Relaxed point defects in Y6MoO12 (R-3)

Each is one defect in a periodic cell, named by the atoms that it adds and removes. Nearby atoms may have rearranged, and its site needn't be the most stable one. Unless it was free, the lattice is the bulk crystal's, which may come from another functional.

V in place of one Mo atom (Mo3O48VY24, atomic moments summing to 0.9 μB), loosely relaxed in r2SCAN:
76
Lattice="-4.8751 -8.4439 0 4.8751 -8.4439 0 0 -5.6293 12.4342" pbc="T T T"
Y 0.838 -13.175 0.157
Y -2.317 -10.845 0.211
Y 1.447 -9.418 0.244
O 0.703 -15.433 0.533
O 2.099 -11.452 0.642
O -1.25 -12.829 0.654
O -0.776 -9.343 0.66
O 3.185 -8.187 1.006
O 0.497 -1.674 1.071
O -1.225 -6.839 2.081
O 1.583 -5.965 2.1
O -0.54 -4.151 2.056
O 0.81 -13.146 2.462
O -2.016 -10.973 2.524
O 1.219 -9.666 2.531
Y -1.418 -13.028 2.893
Y 2.286 -11.597 2.902
Y -0.84 -9.081 2.909
Mo -0.031 -5.639 3.128
Y 2.614 -8.092 3.24
Y -4.043 -10.604 3.306
Y 1.458 -15.044 3.397
O -0.767 -14.988 3.723
O 3.637 -10.07 3.738
O -2.899 -8.684 3.708
O 0.471 -7.207 4.117
O -1.598 -5.298 4.2
O 1.024 -4.431 4.175
O -1.083 -12.499 5.191
O 1.582 -11.589 5.174
O -0.533 -9.72 5.195
O 1.242 -15.251 5.603
O -4.082 -10.341 5.593
O 2.848 -8.172 5.561
Y -0.861 -14.741 5.997
Y 3.435 -10.228 5.983
Y -2.593 -8.809 6
Mo 0.005 -11.263 6.23
Y -3.4 -12.292 6.43
Y 0.843 -7.806 6.42
Y 2.592 -13.71 6.461
O 4.101 -12.173 6.842
O -1.233 -7.241 6.821
O -2.865 -14.362 6.854
O 0.535 -12.785 7.299
O -1.604 -10.943 7.264
O 1.082 -10.06 7.277
O -1.075 -18.108 8.245
O 1.61 -17.195 8.261
O -0.528 -15.364 8.253
O 2.89 -13.803 8.717
O -3.619 -12.488 8.712
O 0.806 -7.572 8.693
Y 4.098 -11.869 9.041
Y -1.422 -7.457 9.074
Y -2.609 -14.465 9.181
Mo 0.003 -16.858 9.299
Y -2.265 -10.913 9.534
Y 0.87 -13.387 9.575
Y 1.484 -9.511 9.561
O -1.23 -12.887 9.934
O -0.748 -9.403 9.931
O 2.18 -11.568 10.051
O 0.526 -18.454 10.301
O -1.567 -16.608 10.357
O 1.052 -15.662 10.368
O 3.759 -15.346 11.302
O -3.184 -14.551 11.467
O -0.172 -20.841 11.748
O 0.758 -13.105 11.812
O -2.029 -10.968 11.804
O 1.272 -9.679 11.811
Y -1.488 -13.066 12.186
Y -0.788 -9.146 12.222
Y 2.327 -11.649 12.329
V -0.089 -5.955 12.374

V in place of one Mo atom (Mo3O48VY24, charge +2, atomic moments summing to 0.9 μB), loosely relaxed in r2SCAN:
76
Lattice="-4.8751 -8.4439 0 4.8751 -8.4439 0 0 -5.6293 12.4342" pbc="T T T"
V -0.087 -0.432 0.015
Y 0.84 -13.138 0.141
Y -2.281 -10.881 0.211
Y 1.434 -9.429 0.219
O 0.666 -15.445 0.515
O -1.248 -12.831 0.637
O 2.106 -11.446 0.63
O -0.771 -9.362 0.635
O 3.334 -8.223 0.949
O 0.433 -1.693 1.082
O -1.207 -6.851 2.078
O 1.605 -6 2.09
O -0.522 -4.148 2.055
O 0.822 -13.158 2.434
O -2.036 -10.977 2.491
O 1.246 -9.633 2.488
Y -1.41 -13.038 2.901
Y 2.297 -11.604 2.904
Y -0.836 -9.085 2.924
Mo -0.021 -5.647 3.131
Y 2.609 -8.064 3.286
Y 1.482 -15.048 3.419
Y -4.032 -10.636 3.373
O -0.748 -14.994 3.713
O 3.64 -10.055 3.722
O -2.899 -8.7 3.708
O 0.478 -7.222 4.118
O -1.584 -5.3 4.197
O 1.051 -4.445 4.172
O -1.088 -12.502 5.186
O 1.573 -11.585 5.155
O -0.535 -9.714 5.19
O 2.838 -8.162 5.549
O 1.252 -15.251 5.606
O -4.098 -10.349 5.601
Y -0.844 -14.738 5.998
Y 3.407 -10.224 5.992
Y -2.6 -8.818 6.012
Mo 0.003 -11.267 6.223
Y -3.404 -12.306 6.421
Y 0.82 -7.816 6.413
Y 2.603 -13.711 6.463
O 4.094 -12.161 6.843
O -1.244 -7.251 6.834
O -2.857 -14.371 6.872
O 0.536 -12.783 7.293
O -1.614 -10.948 7.256
O 1.086 -10.055 7.265
O -1.106 -18.084 8.256
O 1.59 -17.201 8.265
O -0.518 -15.348 8.259
O 2.892 -13.806 8.729
O -3.637 -12.505 8.72
O 0.782 -7.56 8.709
Y 4.078 -11.856 9.022
Y -2.606 -14.469 9.135
Y -1.449 -7.466 9.064
Mo -0.006 -16.854 9.293
Y -2.281 -10.931 9.51
Y 1.483 -9.493 9.536
Y 0.867 -13.394 9.555
O -0.766 -9.417 9.94
O -1.244 -12.914 9.962
O 2.159 -11.552 10.048
O 0.501 -18.469 10.3
O -1.586 -16.552 10.369
O 1.072 -15.669 10.375
O 3.821 -15.39 11.331
O -3.32 -14.49 11.558
O -0.156 -20.883 11.773
O 0.785 -13.11 11.821
O -2.054 -11.003 11.809
O 1.263 -9.653 11.812
Y -1.406 -13.053 12.201
Y -0.815 -9.217 12.215
Y 2.263 -11.576 12.304

V in place of one Mo atom (Mo3O48VY24, charge -2, atomic moments summing to 1 μB), relaxed in r2SCAN:
76
Lattice="-4.8751 -8.4439 0 4.8751 -8.4439 0 0 -5.6293 12.4342" pbc="T T T"
V 4.869 -8.443 0.006
Y 0.801 -13.486 0.188
Y -2.333 -10.833 0.193
Y 1.515 -9.448 0.205
O -1.253 -12.866 0.642
O 2.024 -11.538 0.639
O -0.761 -9.366 0.648
O 3.191 -8.076 1.034
O -3.753 -7.208 1.03
O 0.516 -1.642 1.039
O -1.064 -6.859 2.073
O 1.59 -5.931 2.078
O -0.54 -4.108 2.073
O 0.77 -13.151 2.497
O -2.009 -10.977 2.503
O 1.247 -9.665 2.51
Y -1.45 -13.039 2.873
Y 2.275 -11.632 2.879
Y -0.818 -9.107 2.883
Mo -0.002 -5.633 3.111
Y 1.431 -15.112 3.268
Y -4.049 -10.585 3.258
Y 2.611 -8.093 3.26
O -0.79 -14.991 3.737
O 3.628 -10.076 3.74
O -2.841 -8.714 3.74
O 0.534 -7.174 4.16
O -1.606 -5.323 4.16
O 1.058 -4.4 4.166
O -1.075 -12.472 5.168
O 1.597 -11.589 5.177
O -0.511 -9.714 5.175
O 1.234 -15.28 5.596
O -4.091 -10.32 5.599
O 2.865 -8.18 5.596
Y -0.842 -14.733 6.006
Y 3.44 -10.247 6.001
Y -2.585 -8.795 6.006
Mo 0.001 -11.259 6.216
Y 2.588 -13.722 6.427
Y -3.437 -12.272 6.432
Y 0.846 -7.783 6.427
O -2.861 -14.338 6.835
O 4.095 -12.198 6.834
O -1.231 -7.238 6.836
O 0.514 -12.806 7.257
O -1.593 -10.93 7.256
O 1.078 -10.045 7.263
O -1.053 -18.119 8.265
O 1.61 -17.195 8.273
O -0.53 -15.344 8.274
O 2.844 -13.804 8.693
O -3.625 -12.444 8.694
O 0.793 -7.527 8.695
Y -2.608 -14.425 9.179
Y 4.052 -11.933 9.177
Y -1.428 -7.405 9.164
Mo 0.005 -16.886 9.321
Y 0.821 -13.412 9.55
Y -2.271 -10.886 9.553
Y 1.451 -9.479 9.557
O -1.242 -12.851 9.922
O 2.011 -11.539 9.929
O -0.767 -9.367 9.936
O 0.543 -18.414 10.357
O -1.586 -16.594 10.354
O 1.066 -15.661 10.361
O -0.519 -20.872 11.398
O 3.758 -15.31 11.402
O -3.173 -14.451 11.4
O 0.768 -13.153 11.785
O -2.022 -10.98 11.793
O 1.254 -9.65 11.79
Y -1.515 -13.071 12.228
Y 2.33 -11.675 12.237
Y -0.801 -9.033 12.244

V in place of one Mo atom (Mo7O96VY48, charge -1), relaxed in r2SCAN:
152
Lattice="9.7502 -5.6293 -6.2171 -9.7502 -5.6293 -6.2171 0 11.2585 -6.2171" pbc="T T T"
Y 0.82 -2.133 -15.374
Y -2.263 0.36 -15.368
Y 1.436 1.78 -15.375
O -1.252 -1.616 -14.919
O 2.026 -0.27 -14.92
O -0.78 1.894 -14.92
O 1.074 -4.398 -14.511
O -4.35 1.268 -14.511
O 3.271 3.135 -14.511
O -3.282 -3.132 -13.486
O 4.355 -1.271 -13.486
O -1.075 4.411 -13.486
O 0.773 -1.885 -13.068
O -2.024 0.275 -13.066
O 1.246 1.615 -13.068
Y -1.45 -1.791 -12.655
Y 2.276 -0.358 -12.656
Y -0.829 2.154 -12.656
Y 0.81 -7.852 -12.243
Y -2.283 -5.281 -12.226
Y 1.438 -3.839 -12.237
Y -4.052 0.677 -12.235
Y 5.716 0.667 -12.226
Y -7.212 3.236 -12.247
Y 2.604 3.171 -12.237
Y -3.438 4.62 -12.225
Y 6.383 4.63 -12.242
O -1.246 -7.24 -11.811
O 2.013 -5.903 -11.822
O -0.787 -3.74 -11.815
O -6.125 1.212 -11.822
O 3.632 1.194 -11.816
O 6.894 2.548 -11.812
O -2.849 2.554 -11.815
O -5.649 4.702 -11.808
O 4.106 4.699 -11.822
O 1.088 -10.056 -11.411
O -4.355 -4.353 -11.39
O 3.273 -2.496 -11.396
O -3.803 -1.584 -11.396
O 5.946 -1.591 -11.389
O -9.26 4.077 -11.411
O 0.524 4.087 -11.396
O -1.595 5.95 -11.389
O 8.164 5.97 -11.411
O -3.277 -8.758 -10.377
O 4.351 -6.9 -10.383
O -1.078 -1.218 -10.377
O -8.156 -0.313 -10.384
O 1.595 -0.32 -10.377
O -0.52 1.546 -10.377
O 9.218 1.539 -10.376
O -5.945 7.22 -10.375
O 3.803 7.221 -10.386
O 0.775 -7.522 -9.961
O 1.238 -4.012 -9.957
O -4.097 0.937 -9.956
O -6.905 3.093 -9.961
O 2.856 3.082 -9.956
O 6.126 4.435 -9.961
O -2.028 -5.357 -9.948
O 5.653 0.926 -9.949
O -3.626 4.436 -9.946
Y 2.271 -5.993 -9.557
Y -6.329 1.034 -9.559
Y 4.053 4.968 -9.555
Y -1.448 -7.424 -9.543
Y -0.837 -3.473 -9.542
Y 3.427 1.016 -9.542
Y -2.593 2.463 -9.541
Y 7.152 2.46 -9.543
Y -5.706 4.967 -9.543
Mo -0.001 0.002 -9.331
Y -4.055 -4.965 -9.107
Y 5.705 -4.965 -9.119
Y -7.155 -2.456 -9.119
Y 2.59 -2.458 -9.121
Y -3.431 -1.011 -9.12
Y 6.324 -1.024 -9.107
Y 0.835 3.476 -9.119
Y -2.275 5.996 -9.104
Y 1.443 7.427 -9.12
O -6.126 -4.427 -8.707
O 3.625 -4.432 -8.716
O -2.858 -3.076 -8.708
O 6.899 -3.086 -8.705
O -5.657 -0.918 -8.716
O 4.093 -0.931 -8.706
O -1.239 4.016 -8.706
O 2.025 5.361 -8.717
O -0.779 7.526 -8.703
O -3.801 -7.221 -8.281
O 5.942 -7.216 -8.287
O -9.224 -1.535 -8.288
O 0.517 -1.542 -8.286
O -1.598 0.325 -8.287
O 8.151 0.32 -8.28
O 1.075 1.223 -8.285
O -4.354 6.904 -8.28
O 3.28 8.752 -8.29
O 1.593 -5.946 -7.273
O -0.528 -4.083 -7.267
O -5.949 1.596 -7.274
O 3.799 1.59 -7.267
O -3.275 2.499 -7.265
O 4.352 4.357 -7.274
O -1.085 10.063 -7.256
O -8.142 -5.982 -7.245
O 9.254 -4.076 -7.249
O 5.651 -4.698 -6.853
O -6.897 -2.543 -6.853
O 1.243 7.247 -6.854
O -4.107 -4.698 -6.843
O 2.847 -2.55 -6.847
O -3.636 -1.188 -6.848
O 6.121 -1.207 -6.841
O 0.786 3.744 -6.847
O -2.015 5.909 -6.84
Y -6.396 -4.63 -6.425
Y 3.434 -4.616 -6.438
Y -2.61 -3.167 -6.428
Y 7.202 -3.217 -6.424
Y -5.721 -0.665 -6.439
Y 4.046 -0.67 -6.426
Y -1.44 3.846 -6.427
Y 2.28 5.29 -6.438
Y -0.811 7.856 -6.421
Mo -0.002 -5.627 -6.223
V 9.737 -5.627 -6.215
Mo -4.876 2.816 -6.223
Mo 4.873 2.817 -6.223
Y 0.826 -2.148 -6.008
Y -2.278 0.363 -6.008
Y 1.447 1.794 -6.006
O -1.25 -1.612 -5.596
O 2.02 -0.27 -5.595
O -0.777 1.891 -5.595
O 1.073 -4.406 -5.177
O -4.357 1.275 -5.176
O 3.279 3.137 -5.177
O -3.275 -3.131 -4.152
O 4.35 -1.267 -4.152
O -1.078 4.402 -4.151
O 0.776 -1.891 -3.745
O -2.029 0.275 -3.743
O 1.248 1.621 -3.742
Y -1.44 -1.776 -3.293
Y 2.258 -0.356 -3.283
Y -0.822 2.138 -3.289
Mo -4.878 -2.814 -3.115
Mo 4.875 -2.814 -3.115
Mo -0.002 5.632 -3.114

Cr in place of one Y atom (CrMo4O48Y23, charge +3), loosely relaxed in r2SCAN:
76
Lattice="-4.8751 -8.4439 0 4.8751 -8.4439 0 0 -5.6293 12.4342" pbc="T T T"
Mo 4.847 -8.461 0.034
Y -2.293 -10.892 0.228
Y 1.407 -9.478 0.226
Y 0.856 -13.463 0.313
O -1.223 -12.856 0.65
O 2.017 -11.538 0.637
O -0.783 -9.38 0.629
O 0.466 -1.572 1.039
O 3.266 -8.117 1.059
O -3.825 -7.272 1.131
O -1.01 -6.869 2.073
O 1.604 -5.953 2.092
O -0.562 -4.079 2.143
O 0.759 -13.181 2.544
O -2.101 -10.968 2.48
O 1.215 -9.617 2.488
Y -1.503 -13.036 2.94
Y 2.219 -11.577 2.918
Y -0.877 -9.128 2.938
Mo -0.037 -5.63 3.117
Y 2.557 -8.02 3.24
Y -4.109 -10.593 3.329
Y 1.319 -15.111 3.39
O 3.562 -9.986 3.809
O -2.897 -8.685 3.852
O -0.86 -14.984 3.998
O 0.634 -7.138 4.205
O -1.614 -5.478 4.221
O 1.081 -4.39 4.171
O -0.904 -12.095 4.943
O 1.693 -11.672 5.23
O -0.48 -9.528 5.242
O -4.128 -10.394 5.623
O 0.821 -15.252 5.808
O 3 -8.128 5.78
Y 3.4 -10.358 6.058
Y -2.566 -8.962 6.068
Cr -0.882 -15.259 6.181
Mo 0.029 -11.288 6.211
O -1.983 -14.059 6.331
Y 0.638 -7.911 6.31
Y 2.504 -13.682 6.432
Y -3.447 -12.282 6.372
O 4.101 -12.282 6.84
O -1.38 -7.239 6.792
O -1.632 -10.904 7.204
O 1.205 -9.952 7.164
O 0.503 -12.632 7.377
O -0.657 -15.527 7.843
O -0.992 -18.201 8.287
O 1.59 -17.274 8.308
O 0.806 -7.42 8.521
O -3.562 -12.59 8.62
O 2.835 -13.806 8.689
Y 4.091 -12.036 9.134
Y -1.439 -7.413 9.086
Y -2.564 -14.493 9.288
Mo 0.073 -17.108 9.417
Y -2.187 -10.984 9.509
Y 1.466 -9.446 9.461
Y 0.902 -13.298 9.608
O -0.756 -9.366 9.884
O -1.204 -12.924 9.953
O 2.106 -11.481 9.955
O -1.587 -16.513 10.21
O 0.951 -15.634 10.219
O 0.539 -18.503 10.443
O -0.475 -20.982 11.414
O 3.778 -15.281 11.368
O -3.254 -14.418 11.419
O 0.811 -13.129 11.833
O -2.021 -11.001 11.784
O 1.255 -9.608 11.766
Y 2.294 -11.567 12.245
Y -0.833 -9.109 12.204
Y -1.408 -13.053 12.262

Cr in place of one Y atom (CrMo4O48Y23, charge +1, atomic moments summing to 1.8 μB), loosely relaxed in r2SCAN:
76
Lattice="-4.8751 -8.4439 0 4.8751 -8.4439 0 0 -5.6293 12.4342" pbc="T T T"
Mo -4.851 -8.457 0.001
Y 0.827 -13.438 0.237
Y -2.283 -10.894 0.206
Y 1.434 -9.472 0.219
O 2.009 -11.543 0.642
O -0.787 -9.367 0.63
O -1.24 -12.851 0.651
O 0.496 -1.569 1.039
O 3.258 -8.12 1.064
O -3.845 -7.257 1.135
O -1.004 -6.855 2.033
O 1.61 -5.952 2.085
O -0.558 -4.089 2.116
O 0.732 -13.183 2.526
O -2.069 -10.958 2.487
O 1.21 -9.64 2.504
Y -1.517 -13.025 2.94
Y 2.231 -11.608 2.918
Y -0.869 -9.099 2.94
Mo -0.034 -5.643 3.102
Y -4.086 -10.593 3.333
Y 2.567 -8.065 3.254
Y 1.305 -15.085 3.435
O 3.59 -10.038 3.761
O -2.893 -8.669 3.821
O -0.915 -14.935 4.039
O 1.082 -4.396 4.147
O 0.589 -7.156 4.168
O -1.634 -5.45 4.189
O -0.99 -12.149 5.02
O 1.655 -11.653 5.214
O -0.475 -9.53 5.247
O -4.094 -10.39 5.614
O 2.966 -8.205 5.661
O 0.911 -15.258 5.781
Cr -0.911 -15.241 6.015
Y 3.417 -10.349 6.063
Y -2.581 -8.893 6.081
Mo 0.012 -11.277 6.235
Y 0.741 -7.879 6.338
Y 2.511 -13.707 6.447
Y -3.384 -12.324 6.376
O -2.27 -14.259 6.664
O 4.121 -12.291 6.817
O -1.303 -7.222 6.799
O -1.617 -10.888 7.234
O 1.176 -9.955 7.194
O 0.519 -12.629 7.383
O -0.555 -15.618 8.01
O -1.043 -18.241 8.294
O 1.672 -17.254 8.332
O -3.564 -12.554 8.623
O 0.821 -7.453 8.576
O 2.843 -13.806 8.699
Y -2.451 -14.49 9.04
Y 4.11 -11.97 9.13
Y -1.409 -7.411 9.099
Mo 0.019 -16.935 9.291
Y -2.262 -10.913 9.513
Y 1.487 -9.455 9.487
Y 0.899 -13.321 9.599
O -1.212 -12.912 9.943
O -0.746 -9.367 9.922
O 2.091 -11.503 9.976
O 0.52 -18.472 10.344
O -1.609 -16.522 10.295
O 0.985 -15.636 10.313
O -0.491 -20.964 11.422
O 3.769 -15.288 11.394
O -3.29 -14.387 11.389
O 0.797 -13.13 11.834
O -2.031 -10.998 11.794
O 1.251 -9.63 11.799
Y -1.421 -13.059 12.21
Y -0.831 -9.107 12.211
Y 2.301 -11.598 12.252

Cr in place of one Y atom (CrMo4O48Y23, charge -1, atomic moments summing to 3.7 μB), loosely relaxed in r2SCAN:
76
Lattice="-4.8751 -8.4439 0 4.8751 -8.4439 0 0 -5.6293 12.4342" pbc="T T T"
Y 0.826 -13.434 0.211
Y -2.276 -10.89 0.189
Y 1.454 -9.47 0.211
O -1.239 -12.857 0.627
O 2.007 -11.545 0.624
O -0.771 -9.373 0.618
O 0.524 -1.574 1.031
O 3.268 -8.122 1.065
O -3.821 -7.225 1.092
O -1.044 -6.879 2.038
O 1.643 -5.965 2.067
O -0.553 -4.058 2.08
O 0.73 -13.175 2.5
O -2.039 -10.969 2.472
O 1.236 -9.65 2.491
Y -1.501 -13.043 2.932
Y 2.261 -11.645 2.914
Y -0.837 -9.093 2.934
Mo -0.021 -5.649 3.089
Y -4.061 -10.613 3.317
Y 2.576 -8.065 3.303
Y 1.339 -15.082 3.418
O 3.616 -10.061 3.733
O -2.878 -8.689 3.77
O -0.874 -14.941 3.986
O 0.554 -7.199 4.14
O 1.09 -4.398 4.129
O -1.687 -5.374 4.153
O -1.024 -12.193 5.049
O 1.635 -11.602 5.194
O -0.485 -9.552 5.238
O -4.078 -10.385 5.595
O 2.904 -8.225 5.624
O 1.032 -15.309 5.722
Cr -0.876 -15.185 6.025
Y 3.429 -10.308 6.023
Y -2.591 -8.846 6.046
Mo 0 -11.253 6.224
Y 2.514 -13.715 6.415
Y -3.377 -12.35 6.372
Y 0.803 -7.808 6.367
O -2.583 -14.392 6.689
O 4.114 -12.271 6.811
O -1.28 -7.21 6.812
O 1.138 -9.951 7.225
O -1.609 -10.912 7.254
O 0.539 -12.64 7.355
O -0.541 -15.499 8.042
O -1.047 -18.204 8.266
O 1.68 -17.257 8.312
O -3.582 -12.527 8.633
O 0.783 -7.468 8.647
O 2.847 -13.799 8.696
Y -2.485 -14.486 9.012
Y 4.096 -11.946 9.108
Y -1.436 -7.415 9.105
Mo 0.015 -16.915 9.265
Y -2.283 -10.9 9.512
Y 1.468 -9.449 9.493
Y 0.878 -13.346 9.569
O -1.225 -12.906 9.934
O -0.759 -9.375 9.934
O 2.072 -11.507 9.961
O 0.523 -18.487 10.343
O -1.624 -16.524 10.287
O 1.025 -15.626 10.305
O -0.511 -20.971 11.396
O 3.762 -15.311 11.398
O -3.263 -14.396 11.392
O 0.795 -13.134 11.816
O -2.023 -11.002 11.795
O 1.253 -9.636 11.795
Y -1.436 -13.065 12.211
Y 2.3 -11.607 12.247
Y -0.826 -9.109 12.228
Mo -4.855 -14.083 12.432

Cr in place of one Y atom (CrMo4O48Y23, atomic moments summing to 2.7 μB), loosely relaxed in r2SCAN:
76
Lattice="-4.8751 -8.4439 0 4.8751 -8.4439 0 0 -5.6293 12.4342" pbc="T T T"
Mo -4.853 -8.454 0.008
Y 0.83 -13.435 0.229
Y -2.276 -10.896 0.21
Y 1.449 -9.466 0.228
O -1.236 -12.857 0.643
O 2.009 -11.542 0.635
O -0.776 -9.371 0.627
O 0.514 -1.569 1.04
O 3.277 -8.12 1.077
O -3.83 -7.247 1.113
O -1.018 -6.856 2.024
O 1.614 -5.952 2.078
O -0.553 -4.092 2.089
O 0.743 -13.181 2.514
O -2.041 -10.97 2.483
O 1.231 -9.643 2.503
Y -1.495 -13.039 2.946
Y 2.247 -11.623 2.924
Y -0.845 -9.1 2.944
Mo -0.027 -5.649 3.098
Y -4.057 -10.601 3.336
Y 2.583 -8.075 3.318
Y 1.321 -15.089 3.44
O 3.618 -10.062 3.735
O -2.875 -8.685 3.779
O -0.879 -14.94 3.993
O 0.547 -7.162 4.148
O 1.082 -4.401 4.135
O -1.631 -5.403 4.17
O -1.009 -12.182 5.046
O 1.649 -11.621 5.208
O -0.476 -9.542 5.245
O -4.075 -10.383 5.604
O 2.894 -8.23 5.62
O 1.033 -15.302 5.726
Cr -0.876 -15.196 6.018
Y 3.428 -10.313 6.039
Y -2.584 -8.846 6.056
Mo 0.002 -11.256 6.239
Y 2.512 -13.712 6.442
Y -3.382 -12.35 6.382
Y 0.805 -7.815 6.379
O -2.56 -14.39 6.7
O 4.118 -12.276 6.824
O -1.276 -7.211 6.828
O 1.14 -9.956 7.232
O -1.606 -10.91 7.257
O 0.532 -12.644 7.369
O -0.529 -15.57 8.021
O -1.054 -18.211 8.289
O 1.667 -17.255 8.328
O -3.58 -12.529 8.644
O 2.843 -13.802 8.711
O 0.793 -7.47 8.657
Y -2.488 -14.475 9.005
Y 4.097 -11.951 9.115
Y -1.422 -7.413 9.108
Mo 0.012 -16.911 9.281
Y -2.277 -10.903 9.514
Y 1.474 -9.453 9.498
Y 0.888 -13.325 9.588
O -1.222 -12.914 9.938
O -0.758 -9.374 9.941
O 2.08 -11.504 9.979
O 0.518 -18.467 10.342
O -1.601 -16.52 10.3
O 0.995 -15.634 10.322
O -0.501 -20.972 11.413
O 3.763 -15.294 11.408
O -3.289 -14.39 11.393
O 0.796 -13.131 11.832
O -2.029 -11.003 11.798
O 1.253 -9.633 11.807
Y -1.432 -13.068 12.205
Y -0.83 -9.11 12.22
Y 2.302 -11.603 12.252

Cr in place of one Y atom (CrMo4O48Y23, charge +2, atomic moments summing to 0.9 μB), loosely relaxed in r2SCAN:
76
Lattice="-4.8751 -8.4439 0 4.8751 -8.4439 0 0 -5.6293 12.4342" pbc="T T T"
Y -2.289 -10.892 0.216
Y 1.419 -9.468 0.229
Y 0.846 -13.453 0.285
O -1.231 -12.854 0.645
O 2.016 -11.536 0.634
O -0.785 -9.374 0.626
O 0.489 -1.566 1.031
O 3.283 -8.122 1.06
O -3.806 -7.253 1.113
O -1.01 -6.862 2.051
O 1.593 -5.946 2.076
O -0.56 -4.075 2.128
O 0.749 -13.166 2.53
O -2.084 -10.959 2.483
O 1.215 -9.623 2.492
Y -1.508 -13.039 2.944
Y 2.232 -11.588 2.916
Y -0.871 -9.11 2.937
Mo -0.037 -5.637 3.105
Y -4.1 -10.595 3.326
Y 2.579 -8.034 3.257
Y 1.293 -15.104 3.377
O 3.576 -10.008 3.793
O -2.894 -8.669 3.847
O -0.876 -14.963 3.97
O 0.615 -7.141 4.185
O -1.637 -5.465 4.197
O 1.076 -4.393 4.157
O -0.967 -12.136 5
O 1.668 -11.661 5.218
O -0.47 -9.532 5.238
O -4.107 -10.393 5.615
O 0.815 -15.236 5.84
O 3.002 -8.157 5.762
Y 3.413 -10.348 6.059
Y -2.556 -8.949 6.069
Cr -0.882 -15.257 6.218
Mo 0.023 -11.29 6.223
Y 0.698 -7.897 6.319
Y 2.517 -13.686 6.427
Y -3.409 -12.304 6.368
O -2.189 -14.198 6.579
O 4.112 -12.286 6.823
O -1.346 -7.23 6.782
O -1.621 -10.885 7.224
O 1.188 -9.957 7.181
O 0.513 -12.634 7.378
O -0.617 -15.531 7.985
O -1.007 -18.23 8.295
O 1.605 -17.242 8.299
O 0.808 -7.438 8.545
O -3.564 -12.561 8.62
O 2.838 -13.809 8.686
Y -2.483 -14.491 9.109
Y 4.096 -12.015 9.124
Y -1.425 -7.414 9.081
Mo 0.052 -17.052 9.377
Y -2.213 -10.962 9.513
Y 1.471 -9.45 9.469
Y 0.894 -13.325 9.6
O -1.211 -12.911 9.948
O -0.756 -9.365 9.9
O 2.093 -11.497 9.958
O -1.593 -16.528 10.25
O 0.972 -15.647 10.269
O 0.542 -18.488 10.401
O -0.486 -20.97 11.411
O 3.78 -15.281 11.367
O -3.274 -14.402 11.382
O 0.801 -13.131 11.83
O -2.02 -10.995 11.788
O 1.253 -9.62 11.776
Y -1.433 -13.061 12.236
Y 2.294 -11.582 12.243
Y -0.832 -9.106 12.206
Mo 0.002 -5.65 12.426
